Relaxed structures: P21/m V2O5(001) on R-3m Cs2O(0001)

2 cells of V2O5(001) on 3 of Cs2O(0001), with [1-10] along [10-10]; the film is strained by +1.4% and −0.3% in the plane and +0.3% along its normal. The learned potential PET-MAD placed the film on the substrate, for up to three pairs of terminations. DFT then relaxed up to 6 Å on each side of the interface, with the rest of the substrate held and the rest of the film rigid, and the same atoms of each slab alone.

The interface (18 Cs, 69 O and 24 V atoms), relaxed in r2SCAN+rVV10:
111
Lattice="0 7.1961 0 -6.232 -3.598 0 0 0 51.84" pbc="T T F"
Cs -4.149 0.002 6.769
Cs -6.226 3.6 6.769
Cs -2.072 3.6 6.769
O -2.079 -1.184 8.319
O -4.156 2.414 8.319
O -0.001 2.414 8.319
Cs -6.225 1.201 9.786
Cs -2.07 1.201 9.786
Cs -4.147 4.799 9.786
Cs -2.077 -1.199 13.101
Cs -4.155 2.399 13.101
Cs 0 2.399 13.101
O -4.155 -2.399 14.618
O -2.077 1.199 14.618
O 0 4.797 14.618
Cs -4.155 0 16.135
Cs 0 0 16.135
Cs -2.077 3.598 16.135
Cs -6.229 1.281 19.335
Cs -4.129 4.722 19.334
Cs -2.095 1.179 19.371
O -4.113 0.009 20.543
O -2.119 3.624 20.649
O -6.205 3.543 20.732
Cs -6.221 -1.156 22.085
Cs -2.054 5.938 22.564
Cs -4.191 2.475 22.804
O -1.637 1.338 24.149
O -4.471 -0.289 24.155
O -3.462 4.844 25.455
O -0.36 6.632 25.455
V -4.368 -0.773 25.686
V -1.273 1.014 25.682
O -5.95 -1.659 26.148
O -2.821 0.12 26.255
O -5.325 0.88 26.385
O -2.224 2.671 26.38
V -6.091 2.2 26.953
V -2.973 3.998 26.954
O -4.7 3.377 27.324
O -1.577 5.16 27.326
O -4.064 -1.341 27.786
O -0.937 0.463 27.786
V -5.758 -1.996 28.273
V -2.646 -0.188 28.278
O -3.418 1.148 28.823
O -0.301 2.944 28.804
O -5.907 1.877 28.974
O -2.794 3.673 28.972
V -4.321 2.747 29.566
V -1.202 4.542 29.564
O -5.277 -2.83 29.668
O -2.155 -1.043 29.663
O -4.578 -0.535 31.071
O -1.462 1.264 31.071
O -4.14 2.469 31.087
O -1.024 4.268 31.087
O -3.466 4.828 32.504
O -0.35 6.627 32.504
V -4.394 -0.804 32.614
V -1.278 0.995 32.614
O -5.957 -1.653 33.214
O -2.841 0.146 33.214
O -5.308 0.894 33.299
O -2.192 2.693 33.299
V -6.095 2.151 33.933
V -2.979 3.95 33.933
O -4.668 3.296 34.363
O -1.552 5.095 34.363
O -4.064 -1.338 34.811
O -0.948 0.461 34.811
V -5.753 -1.987 35.244
V -2.637 -0.188 35.244
O -3.426 1.065 35.883
O -0.31 2.864 35.883
O -5.892 1.815 35.963
O -2.776 3.614 35.963
V -4.341 2.767 36.565
V -1.225 4.567 36.565
O -5.27 -2.864 36.674
O -2.154 -1.064 36.674
O -4.596 -0.503 38.091
O -1.48 1.296 38.091
O -4.159 2.501 38.107
O -1.043 4.3 38.107
O -3.484 4.86 39.524
O -0.368 6.659 39.524
V -4.426 -0.775 39.623
V -1.31 1.025 39.623
O -5.98 -1.636 40.209
O -2.864 0.163 40.209
O -5.342 0.88 40.382
O -2.226 2.679 40.382
V -6.103 2.2 40.941
V -2.987 3.999 40.941
O -4.7 3.364 41.358
O -1.584 5.163 41.358
O -4.085 -1.316 41.849
O -0.969 0.483 41.849
V -5.795 -1.965 42.278
V -2.679 -0.166 42.278
O -3.436 1.159 42.834
O -0.32 2.958 42.834
O -5.919 1.881 42.986
O -2.803 3.68 42.986
V -4.357 2.812 43.58
V -1.241 4.611 43.58
O -5.301 -2.802 43.706
O -2.185 -1.003 43.706
O -4.152 2.477 45.086
O -1.036 4.276 45.086

The strained slab of P21/m V2O5(001) alone (60 O and 24 V atoms), relaxed in r2SCAN+rVV10:
84
Lattice="0 7.1961 0 -6.232 -3.598 0 0 0 34.56" pbc="T T F"
O -4.618 -0.399 6.802
O -1.502 1.4 6.802
O -3.478 4.843 8.171
O -0.362 6.642 8.171
V -4.411 -0.753 8.304
V -1.295 1.046 8.304
O -5.971 -1.641 8.887
O -2.855 0.157 8.887
O -5.347 0.882 9.059
O -2.231 2.681 9.059
V -6.112 2.214 9.603
V -2.996 4.013 9.603
O -4.703 3.371 10.045
O -1.587 5.17 10.045
O -4.071 -1.335 10.502
O -0.955 0.464 10.502
V -5.784 -1.968 10.943
V -2.668 -0.169 10.944
O -3.434 1.16 11.491
O -0.318 2.959 11.491
O -5.916 1.884 11.666
O -2.8 3.683 11.666
V -4.345 2.805 12.246
V -1.229 4.604 12.246
O -5.296 -2.811 12.366
O -2.18 -1.011 12.366
O -4.587 -0.493 13.751
O -1.471 1.306 13.751
O -4.149 2.51 13.767
O -1.033 4.309 13.767
O -3.475 4.869 15.184
O -0.359 6.668 15.184
V -4.403 -0.762 15.293
V -1.287 1.037 15.293
O -5.966 -1.611 15.894
O -2.85 0.188 15.894
O -5.317 0.936 15.979
O -2.201 2.735 15.979
V -6.104 2.193 16.613
V -2.988 3.992 16.613
O -4.677 3.338 17.043
O -1.561 5.137 17.043
O -4.073 -1.296 17.491
O -0.957 0.503 17.491
V -5.762 -1.945 17.924
V -2.646 -0.146 17.924
O -3.435 1.106 18.563
O -5.901 1.856 18.643
O -0.319 2.905 18.563
O -2.785 3.656 18.643
V -4.35 2.809 19.245
V -1.234 4.608 19.245
O -5.279 -2.822 19.354
O -2.163 -1.023 19.354
O -4.605 -0.461 20.771
O -1.489 1.338 20.771
O -4.168 2.542 20.787
O -1.052 4.341 20.787
O -3.493 4.902 22.204
O -0.377 6.701 22.204
V -4.436 -0.733 22.303
V -1.319 1.066 22.303
O -5.989 -1.594 22.889
O -2.873 0.205 22.889
O -5.351 0.922 23.062
O -2.235 2.721 23.062
V -6.112 2.242 23.621
V -2.996 4.041 23.621
O -4.709 3.405 24.038
O -1.593 5.204 24.038
O -4.094 -1.274 24.529
O -0.978 0.525 24.529
V -5.804 -1.923 24.958
V -2.688 -0.124 24.958
O -3.445 1.201 25.514
O -0.329 3 25.514
O -5.928 1.923 25.666
O -2.812 3.722 25.666
V -4.366 2.853 26.26
V -1.25 4.652 26.26
O -5.31 -2.761 26.386
O -2.194 -0.962 26.386
O -4.162 2.519 27.766
O -1.046 4.318 27.766
